Relaxed structures from a DFT study of the reaction SiH4(g) → SiH3* + H* (dissociative adsorption) at the two atoms of one dimer (bare Ge and bare Ge) on clean Si(001)-2×1

They can include metastable forms and reference structures, such as a clean host or a free molecule. Learned potentials proposed many of the starting structures, and made any amorphous part.

A slab (Ge2H36Si111), relaxed in r2SCAN+rVV10 with the first 64 atoms held:
149
Lattice="15.3748 0 0 0 15.3748 0 0 0 25" pbc="T T F"
H 1.922 0.789 6
H 5.766 0.789 6
H 9.609 0.789 6
H 13.453 0.789 6
H 1.922 3.055 6
H 5.766 3.055 6
H 9.609 3.055 6
H 13.453 3.055 6
H 1.922 4.633 6
H 5.766 4.633 6
H 9.609 4.633 6
H 13.453 4.633 6
H 1.922 6.899 6
H 5.766 6.899 6
H 9.609 6.899 6
H 13.453 6.899 6
H 1.922 8.476 6
H 5.766 8.476 6
H 9.609 8.476 6
H 13.453 8.476 6
H 1.922 10.742 6
H 5.766 10.742 6
H 9.609 10.742 6
H 13.453 10.742 6
H 1.922 12.32 6
H 5.766 12.32 6
H 9.609 12.32 6
H 13.453 12.32 6
H 1.922 14.586 6
H 5.766 14.586 6
H 9.609 14.586 6
H 13.453 14.586 6
Si 1.922 1.922 6.968
Si 5.766 1.922 6.968
Si 9.609 1.922 6.968
Si 13.453 1.922 6.968
Si 1.922 5.766 6.968
Si 5.766 5.766 6.968
Si 9.609 5.766 6.968
Si 13.453 5.766 6.968
Si 1.922 9.609 6.968
Si 5.766 9.609 6.968
Si 9.609 9.609 6.968
Si 13.453 9.609 6.968
Si 1.922 13.453 6.968
Si 5.766 13.453 6.968
Si 9.609 13.453 6.968
Si 13.453 13.453 6.968
Si 0 1.922 8.327
Si 3.844 1.922 8.327
Si 7.687 1.922 8.327
Si 11.531 1.922 8.327
Si 0 5.766 8.327
Si 3.844 5.766 8.327
Si 7.687 5.766 8.327
Si 11.531 5.766 8.327
Si 0 9.609 8.327
Si 3.844 9.609 8.327
Si 7.687 9.609 8.327
Si 11.531 9.609 8.327
Si 0 13.453 8.327
Si 3.844 13.453 8.327
Si 7.687 13.453 8.327
Si 11.531 13.453 8.327
Si 3.906 0 9.68
Si 7.671 0 9.684
Si 11.596 0 9.681
Si 15.357 0 9.689
Si 3.867 3.843 9.685
Si 7.633 3.845 9.69
Si 11.543 3.843 9.688
Si 15.316 3.841 9.678
Si 3.908 7.687 9.68
Si 7.659 7.687 9.679
Si 11.581 7.687 9.679
Si 15.36 7.687 9.684
Si 3.868 11.532 9.685
Si 7.633 11.53 9.69
Si 11.543 11.532 9.688
Si 15.315 11.534 9.678
Si 1.954 0 10.943
Si 9.643 0 10.937
Si 1.895 3.841 10.935
Si 1.955 7.687 10.939
Si 9.624 7.687 10.934
Si 1.895 11.534 10.934
Si 9.585 3.848 10.966
Si 9.585 11.527 10.966
Si 5.791 0 11.138
Si 13.479 0 11.147
Si 5.742 3.85 11.147
Si 13.428 3.832 11.131
Si 5.786 7.688 11.144
Si 13.472 7.688 11.127
Si 5.742 11.525 11.147
Si 13.428 11.544 11.131
Si 1.921 1.924 12.268
Si 9.611 1.912 12.277
Si 1.926 5.761 12.261
Si 9.545 5.783 12.277
Si 1.926 9.614 12.26
Si 9.545 9.592 12.277
Si 1.921 13.451 12.267
Si 9.611 13.462 12.277
Si 5.761 1.92 12.545
Si 13.477 5.761 12.523
Si 13.476 9.614 12.523
Si 5.761 13.455 12.545
Si 13.448 1.921 12.559
Si 5.784 5.768 12.558
Si 5.784 9.607 12.557
Si 13.448 13.454 12.56
Si 11.437 5.749 13.745
Si 11.436 9.627 13.746
Si 3.737 1.818 13.803
Si 11.423 1.79 13.822
Si 0.106 2.03 13.805
Si 7.785 2.011 13.804
Si 0.114 5.651 13.796
Si 7.792 5.793 13.838
Si 3.745 5.871 13.793
Si 3.745 9.505 13.792
Si 7.792 9.582 13.839
Si 0.114 9.722 13.794
Si 0.106 13.343 13.805
Si 7.785 13.362 13.803
Si 3.736 13.559 13.803
Si 11.422 13.585 13.822
Si 0.994 -0.001 14.534
Si 2.854 3.849 14.537
Si 10.473 3.787 14.529
Si 0.994 7.687 14.517
Si 2.855 11.528 14.537
Si 10.47 11.589 14.53
Si 8.678 -0.001 14.554
Ge 10.429 7.688 14.748
Si 8.267 3.875 15.183
Si 3.212 7.689 15.245
Si 8.265 11.499 15.186
Si 3.215 0.001 15.259
Si 10.905 0 15.298
Si 0.625 3.844 15.269
Si 0.626 11.529 15.267
Ge 8.02 7.687 15.409
H 13.681 7.733 15.994
H 11.336 7.683 16.605
Si 12.754 7.712 17.149
H 12.925 6.484 17.954
H 12.873 8.944 17.958

A slab (Ge2H36Si111), relaxed in r2SCAN+rVV10 with the first 64 atoms held:
149
Lattice="15.3748 0 0 0 15.3748 0 0 0 25" pbc="T T F"
H 1.922 0.789 6
H 5.766 0.789 6
H 9.609 0.789 6
H 13.453 0.789 6
H 1.922 3.055 6
H 5.766 3.055 6
H 9.609 3.055 6
H 13.453 3.055 6
H 1.922 4.633 6
H 5.766 4.633 6
H 9.609 4.633 6
H 13.453 4.633 6
H 1.922 6.899 6
H 5.766 6.899 6
H 9.609 6.899 6
H 13.453 6.899 6
H 1.922 8.476 6
H 5.766 8.476 6
H 9.609 8.476 6
H 13.453 8.476 6
H 1.922 10.742 6
H 5.766 10.742 6
H 9.609 10.742 6
H 13.453 10.742 6
H 1.922 12.32 6
H 5.766 12.32 6
H 9.609 12.32 6
H 13.453 12.32 6
H 1.922 14.586 6
H 5.766 14.586 6
H 9.609 14.586 6
H 13.453 14.586 6
Si 1.922 1.922 6.968
Si 5.766 1.922 6.968
Si 9.609 1.922 6.968
Si 13.453 1.922 6.968
Si 1.922 5.766 6.968
Si 5.766 5.766 6.968
Si 9.609 5.766 6.968
Si 13.453 5.766 6.968
Si 1.922 9.609 6.968
Si 5.766 9.609 6.968
Si 9.609 9.609 6.968
Si 13.453 9.609 6.968
Si 1.922 13.453 6.968
Si 5.766 13.453 6.968
Si 9.609 13.453 6.968
Si 13.453 13.453 6.968
Si 0 1.922 8.327
Si 3.844 1.922 8.327
Si 7.687 1.922 8.327
Si 11.531 1.922 8.327
Si 0 5.766 8.327
Si 3.844 5.766 8.327
Si 7.687 5.766 8.327
Si 11.531 5.766 8.327
Si 0 9.609 8.327
Si 3.844 9.609 8.327
Si 7.687 9.609 8.327
Si 11.531 9.609 8.327
Si 0 13.453 8.327
Si 3.844 13.453 8.327
Si 7.687 13.453 8.327
Si 11.531 13.453 8.327
Si 3.909 0 9.682
Si 7.671 0 9.686
Si 11.595 0 9.681
Si 15.359 0 9.685
Si 3.861 3.843 9.686
Si 7.628 3.846 9.689
Si 11.544 3.842 9.684
Si 15.313 3.842 9.678
Si 3.907 7.687 9.682
Si 7.669 7.687 9.685
Si 11.592 7.687 9.681
Si 15.356 7.687 9.684
Si 3.861 11.532 9.685
Si 7.629 11.529 9.688
Si 11.545 11.533 9.683
Si 15.313 11.533 9.678
Si 1.954 0 10.94
Si 9.641 -0.001 10.941
Si 1.89 3.844 10.94
Si 1.952 7.688 10.938
Si 9.637 7.687 10.939
Si 1.891 11.532 10.939
Si 9.583 3.851 10.956
Si 9.584 11.524 10.954
Si 5.793 0 11.144
Si 13.482 0 11.139
Si 5.736 3.842 11.145
Si 13.425 3.838 11.128
Si 5.791 7.687 11.144
Si 13.478 7.688 11.138
Si 5.736 11.532 11.144
Si 13.425 11.537 11.128
Si 1.92 1.922 12.268
Si 9.612 1.919 12.272
Si 1.916 5.768 12.267
Si 9.612 5.777 12.278
Si 1.916 9.608 12.267
Si 9.613 9.598 12.275
Si 1.92 13.453 12.268
Si 9.611 13.453 12.272
Si 13.449 1.923 12.544
Si 13.441 5.754 12.53
Si 13.442 9.622 12.53
Si 13.45 13.453 12.545
Si 5.764 1.919 12.555
Si 5.759 5.765 12.553
Si 5.759 9.61 12.552
Si 5.765 13.454 12.556
Si 3.733 1.814 13.809
Si 11.429 1.814 13.806
Si 0.1 2.029 13.799
Si 7.794 2.017 13.807
Si 0.087 5.647 13.787
Si 7.799 5.642 13.779
Si 3.728 5.873 13.806
Si 11.437 5.874 13.805
Si 3.728 9.504 13.805
Si 11.437 9.504 13.803
Si 0.087 9.727 13.786
Si 7.801 9.731 13.775
Si 0.1 13.343 13.799
Si 7.794 13.351 13.81
Si 3.733 13.562 13.808
Si 11.428 13.564 13.807
Si 0.976 -0.001 14.536
Si 2.842 3.842 14.536
Si 10.544 3.848 14.513
Si 0.937 7.686 14.513
Si 2.841 11.534 14.535
Si 10.545 11.529 14.514
Si 8.692 15.372 14.542
Ge 8.602 7.687 14.741
Si 8.324 3.843 15.237
Si 3.152 7.689 15.246
Si 8.323 11.526 15.242
Si 3.199 0 15.264
Si 10.917 0.001 15.268
Si 0.617 3.844 15.259
Si 0.616 11.529 15.261
Ge 11.051 7.69 15.441
H 5.88 6.457 16.438
H 5.868 8.933 16.373
H 7.936 7.706 16.564
Si 6.446 7.713 16.966
H 6.454 7.753 18.445

A slab (Ge2H36Si111), relaxed in r2SCAN+rVV10 with the first 64 atoms held:
149
Lattice="15.3748 0 0 0 15.3748 0 0 0 25" pbc="T T F"
H 1.922 0.789 6
H 5.766 0.789 6
H 9.609 0.789 6
H 13.453 0.789 6
H 1.922 3.055 6
H 5.766 3.055 6
H 9.609 3.055 6
H 13.453 3.055 6
H 1.922 4.633 6
H 5.766 4.633 6
H 9.609 4.633 6
H 13.453 4.633 6
H 1.922 6.899 6
H 5.766 6.899 6
H 9.609 6.899 6
H 13.453 6.899 6
H 1.922 8.476 6
H 5.766 8.476 6
H 9.609 8.476 6
H 13.453 8.476 6
H 1.922 10.742 6
H 5.766 10.742 6
H 9.609 10.742 6
H 13.453 10.742 6
H 1.922 12.32 6
H 5.766 12.32 6
H 9.609 12.32 6
H 13.453 12.32 6
H 1.922 14.586 6
H 5.766 14.586 6
H 9.609 14.586 6
H 13.453 14.586 6
Si 1.922 1.922 6.968
Si 5.766 1.922 6.968
Si 9.609 1.922 6.968
Si 13.453 1.922 6.968
Si 1.922 5.766 6.968
Si 5.766 5.766 6.968
Si 9.609 5.766 6.968
Si 13.453 5.766 6.968
Si 1.922 9.609 6.968
Si 5.766 9.609 6.968
Si 9.609 9.609 6.968
Si 13.453 9.609 6.968
Si 1.922 13.453 6.968
Si 5.766 13.453 6.968
Si 9.609 13.453 6.968
Si 13.453 13.453 6.968
Si 0 1.922 8.327
Si 3.844 1.922 8.327
Si 7.687 1.922 8.327
Si 11.531 1.922 8.327
Si 0 5.766 8.327
Si 3.844 5.766 8.327
Si 7.687 5.766 8.327
Si 11.531 5.766 8.327
Si 0 9.609 8.327
Si 3.844 9.609 8.327
Si 7.687 9.609 8.327
Si 11.531 9.609 8.327
Si 0 13.453 8.327
Si 3.844 13.453 8.327
Si 7.687 13.453 8.327
Si 11.531 13.453 8.327
Si 3.906 0 9.681
Si 7.672 0 9.685
Si 11.596 0 9.68
Si 15.358 0 9.688
Si 3.868 3.842 9.685
Si 7.632 3.844 9.689
Si 11.543 3.843 9.688
Si 15.316 3.841 9.677
Si 3.908 7.687 9.68
Si 7.658 7.688 9.679
Si 11.581 7.688 9.679
Si 15.36 7.688 9.684
Si 3.868 11.531 9.686
Si 7.633 11.53 9.691
Si 11.543 11.532 9.688
Si 15.316 11.533 9.678
Si 1.953 0 10.943
Si 9.643 0 10.937
Si 1.895 3.84 10.933
Si 1.955 7.687 10.94
Si 9.623 7.689 10.933
Si 1.895 11.532 10.936
Si 9.584 3.847 10.965
Si 9.585 11.526 10.967
Si 5.792 0 11.139
Si 13.479 0.001 11.146
Si 5.742 3.849 11.147
Si 13.428 3.832 11.13
Si 5.786 7.688 11.145
Si 13.472 7.689 11.126
Si 5.743 11.525 11.148
Si 13.428 11.544 11.131
Si 1.921 1.924 12.268
Si 9.61 1.912 12.278
Si 1.928 5.76 12.258
Si 9.541 5.784 12.272
Si 1.925 9.612 12.264
Si 9.547 9.591 12.28
Si 1.921 13.451 12.267
Si 9.612 13.463 12.277
Si 5.761 1.92 12.547
Si 13.477 5.762 12.52
Si 13.476 9.615 12.523
Si 5.762 13.455 12.547
Si 13.448 1.922 12.558
Si 5.784 5.767 12.558
Si 5.785 9.606 12.56
Si 13.448 13.454 12.558
Si 11.434 5.75 13.734
Si 11.439 9.627 13.75
Si 3.735 1.82 13.806
Si 11.425 1.79 13.821
Si 0.104 2.034 13.805
Si 7.785 2.011 13.806
Si 0.116 5.653 13.79
Si 7.793 5.792 13.838
Si 3.744 5.87 13.793
Si 3.745 9.504 13.794
Si 7.794 9.582 13.842
Si 0.111 9.723 13.799
Si 0.106 13.345 13.803
Si 7.786 13.362 13.805
Si 3.736 13.559 13.804
Si 11.423 13.585 13.821
Si 0.989 0.002 14.534
Si 2.852 3.85 14.541
Si 10.473 3.787 14.524
Si 0.992 7.688 14.52
Si 2.854 11.528 14.537
Si 10.472 11.59 14.531
Si 8.682 -0.001 14.555
Ge 10.433 7.687 14.747
Si 8.27 3.876 15.185
Si 3.21 7.687 15.245
Si 8.268 11.5 15.188
Si 3.21 0.001 15.258
Si 10.909 0.001 15.298
Si 0.622 3.849 15.268
Si 0.626 11.533 15.267
Ge 8.025 7.685 15.41
H 13.734 7.26 16.112
H 11.41 7.699 16.607
Si 12.667 7.012 17.11
H 12.363 5.571 17.23
H 12.993 7.627 18.416
